Relaxed crystal structures

LaRhPdSn2 (P21/m), relaxed in r2SCAN:
{"group": "P2_1/m", "cell": {"a": 4.691, "b": 4.651, "c": 10.252, "beta": 91.99}, "sites": [["La", "2e", 0.2392, 0.25, 0.2479], ["Rh", "2e", 0.2643, 0.25, 0.6244], ["Pd", "2e", 0.7971, 0.25, 0.0015], ["Sn", "2e", 0.2844, 0.25, 0.8752], ["Sn", "2e", 0.7548, 0.25, 0.5009]]}

LaPd2Cd3 (P6/mmm), relaxed in r2SCAN:
{"group": "P6/mmm", "cell": {"a": 5.707, "c": 4.582}, "sites": [["La", "1a", 0, 0, 0], ["Pd", "2c", "1/3", "2/3", 0], ["Cd", "3g", 0.5, 0, 0.5]]}

LaPd2Cd3 (P6/mmm), relaxed in PBEsol:
{"group": "P6/mmm", "cell": {"a": 5.637, "c": 4.548}, "sites": [["La", "1a", 0, 0, 0], ["Pd", "2c", "1/3", "2/3", 0], ["Cd", "3g", 0.5, 0, 0.5]]}

LaMg3Pd2 (P6/mmm), relaxed in r2SCAN:
{"group": "P6/mmm", "cell": {"a": 5.85, "c": 4.309}, "sites": [["La", "1a", 0, 0, 0], ["Pd", "2c", "1/3", "2/3", 0], ["Mg", "3g", 0.5, 0, 0.5]]}

LaPd2Hg3 (P6/mmm), relaxed in r2SCAN:
{"group": "P6/mmm", "cell": {"a": 5.774, "c": 4.576}, "sites": [["La", "1a", 0, 0, 0], ["Pd", "2c", "1/3", "2/3", 0], ["Hg", "3g", 0.5, 0, 0.5]]}

LaLu3Pd2 (P4/mmm), relaxed in r2SCAN:
{"group": "P4/mmm", "cell": {"a": 3.455, "c": 12.357}, "sites": [["La", "1b", 0, 0, 0.5], ["Lu", "1c", 0.5, 0.5, 0], ["Lu", "2h", 0.5, 0.5, 0.2692], ["Pd", "2g", 0, 0, 0.1394]]}

LaPr6Pd (P-6m2), relaxed in r2SCAN:
{"group": "P-6m2", "cell": {"a": 3.809, "c": 22.431}, "sites": [["La", "1b", 0, 0, 0.5], ["Pd", "1c", "1/3", "2/3", 0], ["Pr", "2g", 0, 0, 0.0887], ["Pr", "2i", "2/3", "1/3", 0.2271], ["Pr", "2h", "1/3", "2/3", 0.3614]]}

La2Lu5Pd4 (I4/mmm), relaxed in r2SCAN:
{"group": "I4/mmm", "cell": {"a": 3.456, "c": 43.944}, "sites": [["La", "4e", 0, 0, 0.284], ["Lu", "2a", 0, 0, 0], ["Lu", "4e", 0, 0, 0.0769], ["Lu", "4e", 0, 0, 0.1527], ["Pd", "4e", 0, 0, 0.4613], ["Pd", "4e", 0, 0, 0.3841]]}

LiLa2Lu5Pd4 (P4/mmm), relaxed in r2SCAN:
{"group": "P4/mmm", "cell": {"a": 3.442, "c": 24.191}, "sites": [["Li", "1b", 0, 0, 0.5], ["La", "2h", 0.5, 0.5, 0.3932], ["Lu", "1a", 0, 0, 0], ["Lu", "2g", 0, 0, 0.1404], ["Lu", "2g", 0, 0, 0.2786], ["Pd", "2h", 0.5, 0.5, 0.0707], ["Pd", "2h", 0.5, 0.5, 0.2115]]}

La3Lu5Pd4 (P4/mmm), relaxed in r2SCAN:
{"group": "P4/mmm", "cell": {"a": 3.46, "c": 24.812}, "sites": [["La", "1b", 0, 0, 0.5], ["La", "2h", 0.5, 0.5, 0.3845], ["Lu", "1a", 0, 0, 0], ["Lu", "2g", 0, 0, 0.1361], ["Lu", "2g", 0, 0, 0.2703], ["Pd", "2h", 0.5, 0.5, 0.0684], ["Pd", "2h", 0.5, 0.5, 0.2057]]}

La3Y5Pd4 (P4/mmm), relaxed in r2SCAN:
{"group": "P4/mmm", "cell": {"a": 3.549, "c": 24.837}, "sites": [["La", "1b", 0, 0, 0.5], ["La", "2h", 0.5, 0.5, 0.3879], ["Y", "1a", 0, 0, 0], ["Y", "2g", 0, 0, 0.1398], ["Y", "2g", 0, 0, 0.2778], ["Pd", "2h", 0.5, 0.5, 0.0705], ["Pd", "2h", 0.5, 0.5, 0.2094]]}

La3Lu5Pd4 (Pm), relaxed in r2SCAN:
{"group": "Pm", "cell": {"a": 7.204, "b": 4.96, "c": 8.611, "beta": 90.85}, "sites": [["Lu", "1a", 0.856, 0, 0.075], ["Lu", "1b", 0.6313, 0.5, 0.5862], ["Lu", "1b", 0.1225, 0.5, 0.9121], ["Lu", "1a", 0.3437, 0, 0.4253], ["Lu", "1a", 0.9625, 0, 0.6742], ["La", "1b", 0.5117, 0.5, 0.1798], ["La", "1b", 0.0057, 0.5, 0.3323], ["La", "1a", 0.4648, 0, 0.8219], ["Pd", "1a", 0.2336, 0, 0.0882], ["Pd", "1b", 0.2382, 0.5, 0.5935], ["Pd", "1b", 0.7465, 0.5, 0.9137], ["Pd", "1a", 0.729, 0, 0.4179]]}

La3Lu5Pd4 (Pmm2), relaxed in r2SCAN:
{"group": "Pmm2", "cell": {"a": 3.79, "b": 4.208, "c": 20.047}, "sites": [["Lu", "1d", 0.5, 0.5, 0], ["Pd", "1a", 0, 0, 0.0193], ["Pd", "1b", 0, 0.5, 0.1134], ["Lu", "1c", 0.5, 0, 0.1418], ["Lu", "1b", 0, 0.5, 0.2569], ["Pd", "1c", 0.5, 0, 0.2852], ["Pd", "1d", 0.5, 0.5, 0.3765], ["Lu", "1a", 0, 0, 0.4031], ["Lu", "1d", 0.5, 0.5, 0.513], ["La", "1a", 0, 0, 0.6227], ["La", "1d", 0.5, 0.5, 0.7487], ["La", "1a", 0, 0, 0.8712]]}
